Relaxed structures from a DFT study of OH adsorbed on Al/Sc-terminated Al3Sc(111)

They can include metastable forms and reference structures, such as a clean host or a free molecule. Learned potentials proposed many of the starting structures, and made any amorphous part.

A slab (Al48HOSc16), relaxed in rev-vdW-DF2 with the first 32 atoms held:
66
Lattice="11.5808 0 0 -5.7904 10.0292 0 0 0 22.5" pbc="T T F"
Sc 0 0 6
Al 2.895 0 6
Sc 5.79 0 6
Al 8.686 0 6
Al -1.448 2.507 6
Al 1.448 2.507 6
Al 4.343 2.507 6
Al 7.238 2.507 6
Sc -2.895 5.015 6
Al 0 5.015 6
Sc 2.895 5.015 6
Al 5.79 5.015 6
Al -4.343 7.522 6
Al -1.448 7.522 6
Al 1.448 7.522 6
Al 4.343 7.522 6
Al 1.448 0.836 8.364
Al 4.343 0.836 8.364
Al 7.238 0.836 8.364
Al 10.133 0.836 8.364
Sc 0 3.343 8.364
Al 2.895 3.343 8.364
Sc 5.79 3.343 8.364
Al 8.686 3.343 8.364
Al -1.448 5.85 8.364
Al 1.448 5.85 8.364
Al 4.343 5.85 8.364
Al 7.238 5.85 8.364
Sc -2.895 8.358 8.364
Al 0 8.358 8.364
Sc 2.895 8.358 8.364
Al 5.79 8.358 8.364
Sc 2.882 1.664 10.711
Al 7.239 4.165 10.724
Sc -0.012 6.683 10.708
Sc 5.789 6.687 10.735
Al 4.324 9.202 10.726
Al -0.004 1.715 10.766
Al 5.78 1.708 10.778
Sc 8.679 1.671 10.751
Al -1.419 4.161 10.762
Al 1.428 4.172 10.777
Al 4.366 4.166 10.803
Al -2.897 6.714 10.758
Al 2.892 6.721 10.808
Al -4.326 9.182 10.755
Al -1.491 9.17 10.767
Al 1.466 9.177 10.771
Sc 11.574 0.005 13.038
Sc 8.687 5.008 13.039
Sc -0.013 10.023 13.049
Sc 2.884 5.01 13.118
Al 4.342 2.479 13.202
Al -0.019 4.987 13.247
Al 5.862 4.954 13.192
Al -4.311 7.544 13.193
Al -1.476 7.524 13.249
Al 1.411 7.545 13.198
Al 4.335 7.617 13.198
Al -2.912 9.996 13.248
Al -1.426 2.527 13.264
Al 1.422 2.506 13.258
Al 7.206 2.518 13.283
Al 2.881 9.988 13.276
O 4.478 5.929 14.316
H 4.533 5.958 15.291

A slab (Al48HOSc16), relaxed in rev-vdW-DF2 with the first 32 atoms held:
66
Lattice="11.5808 0 0 -5.7904 10.0292 0 0 0 22.5" pbc="T T F"
Sc 0 0 6
Al 2.895 0 6
Sc 5.79 0 6
Al 8.686 0 6
Al -1.448 2.507 6
Al 1.448 2.507 6
Al 4.343 2.507 6
Al 7.238 2.507 6
Sc -2.895 5.015 6
Al 0 5.015 6
Sc 2.895 5.015 6
Al 5.79 5.015 6
Al -4.343 7.522 6
Al -1.448 7.522 6
Al 1.448 7.522 6
Al 4.343 7.522 6
Al 1.448 0.836 8.364
Al 4.343 0.836 8.364
Al 7.238 0.836 8.364
Al 10.133 0.836 8.364
Sc 0 3.343 8.364
Al 2.895 3.343 8.364
Sc 5.79 3.343 8.364
Al 8.686 3.343 8.364
Al -1.448 5.85 8.364
Al 1.448 5.85 8.364
Al 4.343 5.85 8.364
Al 7.238 5.85 8.364
Sc -2.895 8.358 8.364
Al 0 8.358 8.364
Sc 2.895 8.358 8.364
Al 5.79 8.358 8.364
Sc 8.66 1.673 10.694
Al -1.448 4.179 10.745
Al 1.431 4.187 10.732
Sc 0.007 6.676 10.739
Sc 5.783 6.681 10.716
Al -1.442 9.174 10.73
Al -0.008 1.731 10.832
Sc 2.877 1.667 10.764
Al 5.779 1.71 10.768
Al 4.354 4.165 10.758
Al 7.192 4.167 10.763
Al -2.897 6.742 10.779
Al 2.903 6.739 10.763
Al -4.345 9.182 10.768
Al 1.477 9.176 10.76
Al 4.332 9.197 10.793
Sc 2.908 5.046 13.035
Sc 8.672 5.036 13.048
Sc 0.033 10.024 13.049
Al 10.011 2.58 13.115
Al -2.766 9.876 13.071
Sc 0.04 0.062 13.186
Al 4.362 2.54 13.245
Al 0.008 4.952 13.236
Al -4.329 7.531 13.224
Al 2.904 10.014 13.225
Al 7.196 2.533 13.257
Al 1.525 2.618 13.289
Al 5.781 5.003 13.25
Al -1.413 7.497 13.284
Al 4.341 7.546 13.26
Al 1.493 7.552 13.254
O 0.997 1.356 14.58
H 0.621 1.688 15.416

A slab (Al48HOSc16), relaxed in rev-vdW-DF2 with the first 32 atoms held:
66
Lattice="11.5808 0 0 -5.7904 10.0292 0 0 0 22.5" pbc="T T F"
Sc 0 0 6
Al 2.895 0 6
Sc 5.79 0 6
Al 8.686 0 6
Al -1.448 2.507 6
Al 1.448 2.507 6
Al 4.343 2.507 6
Al 7.238 2.507 6
Sc -2.895 5.015 6
Al 0 5.015 6
Sc 2.895 5.015 6
Al 5.79 5.015 6
Al -4.343 7.522 6
Al -1.448 7.522 6
Al 1.448 7.522 6
Al 4.343 7.522 6
Al 1.448 0.836 8.364
Al 4.343 0.836 8.364
Al 7.238 0.836 8.364
Al 10.133 0.836 8.364
Sc 0 3.343 8.364
Al 2.895 3.343 8.364
Sc 5.79 3.343 8.364
Al 8.686 3.343 8.364
Al -1.448 5.85 8.364
Al 1.448 5.85 8.364
Al 4.343 5.85 8.364
Al 7.238 5.85 8.364
Sc -2.895 8.358 8.364
Al 0 8.358 8.364
Sc 2.895 8.358 8.364
Al 5.79 8.358 8.364
Sc 2.905 1.695 10.697
Sc 8.683 1.679 10.718
Al -2.885 6.695 10.73
Sc -0.02 6.683 10.73
Al 2.869 6.694 10.725
Sc 5.793 6.699 10.743
Al 0.003 1.676 10.8
Al 5.799 1.721 10.764
Al -1.414 4.149 10.761
Al 1.406 4.16 10.767
Al 4.374 4.174 10.764
Al 7.216 4.174 10.763
Al -4.303 9.172 10.842
Al -1.462 9.195 10.754
Al 1.485 9.168 10.774
Al 4.331 9.198 10.783
Sc 5.814 0.014 13.047
Sc -2.878 5.001 13.038
Sc 2.875 5.003 13.045
Al 2.998 0.046 13.118
Al 4.138 7.492 13.055
Al 1.433 2.519 13.233
Al 5.801 5.017 13.242
Al -1.481 7.542 13.24
Al 2.881 10.021 13.236
Sc 5.814 9.974 13.214
Al -1.424 2.517 13.26
Al 4.383 2.549 13.263
Al 7.234 2.526 13.26
Al -0.005 4.974 13.25
Al -4.237 7.457 13.303
Al 1.406 7.524 13.27
O 6.473 8.506 14.602
H 5.963 8.071 15.308

A slab (Al48HOSc16), relaxed in rev-vdW-DF2 with the first 32 atoms held:
66
Lattice="11.5808 0 0 -5.7904 10.0292 0 0 0 22.5" pbc="T T F"
Sc 0 0 6
Al 2.895 0 6
Sc 5.79 0 6
Al 8.686 0 6
Al -1.448 2.507 6
Al 1.448 2.507 6
Al 4.343 2.507 6
Al 7.238 2.507 6
Sc -2.895 5.015 6
Al 0 5.015 6
Sc 2.895 5.015 6
Al 5.79 5.015 6
Al -4.343 7.522 6
Al -1.448 7.522 6
Al 1.448 7.522 6
Al 4.343 7.522 6
Al 1.448 0.836 8.364
Al 4.343 0.836 8.364
Al 7.238 0.836 8.364
Al 10.133 0.836 8.364
Sc 0 3.343 8.364
Al 2.895 3.343 8.364
Sc 5.79 3.343 8.364
Al 8.686 3.343 8.364
Al -1.448 5.85 8.364
Al 1.448 5.85 8.364
Al 4.343 5.85 8.364
Al 7.238 5.85 8.364
Sc -2.895 8.358 8.364
Al 0 8.358 8.364
Sc 2.895 8.358 8.364
Al 5.79 8.358 8.364
Sc 2.893 1.659 10.731
Sc 8.681 1.685 10.719
Al 1.429 4.152 10.742
Al 4.353 4.156 10.738
Al 1.463 9.213 10.732
Al 4.318 9.21 10.736
Al 0.001 1.718 10.763
Al 5.783 1.718 10.762
Al -1.429 4.169 10.757
Al 7.209 4.168 10.76
Al -2.898 6.722 10.772
Sc 0.017 6.686 10.758
Al 2.891 6.744 10.781
Sc 5.768 6.686 10.757
Al -4.328 9.174 10.774
Al -1.471 9.172 10.775
Sc 0.004 0.025 13.05
Sc 5.785 0.028 13.048
Sc -2.896 5.019 13.051
Sc 2.893 5.021 13.058
Al 8.681 0.025 13.207
Al -0.04 4.936 13.164
Al 5.819 4.938 13.16
Al 1.377 7.643 13.185
Al 4.415 7.632 13.199
Al -1.436 2.522 13.252
Al 1.431 2.517 13.267
Al 4.358 2.524 13.255
Al 7.229 2.52 13.259
Al -1.463 7.543 13.304
Al -4.319 7.556 13.292
Al -2.902 10.022 13.278
O 2.881 6.839 14.281
H 2.878 6.964 15.251
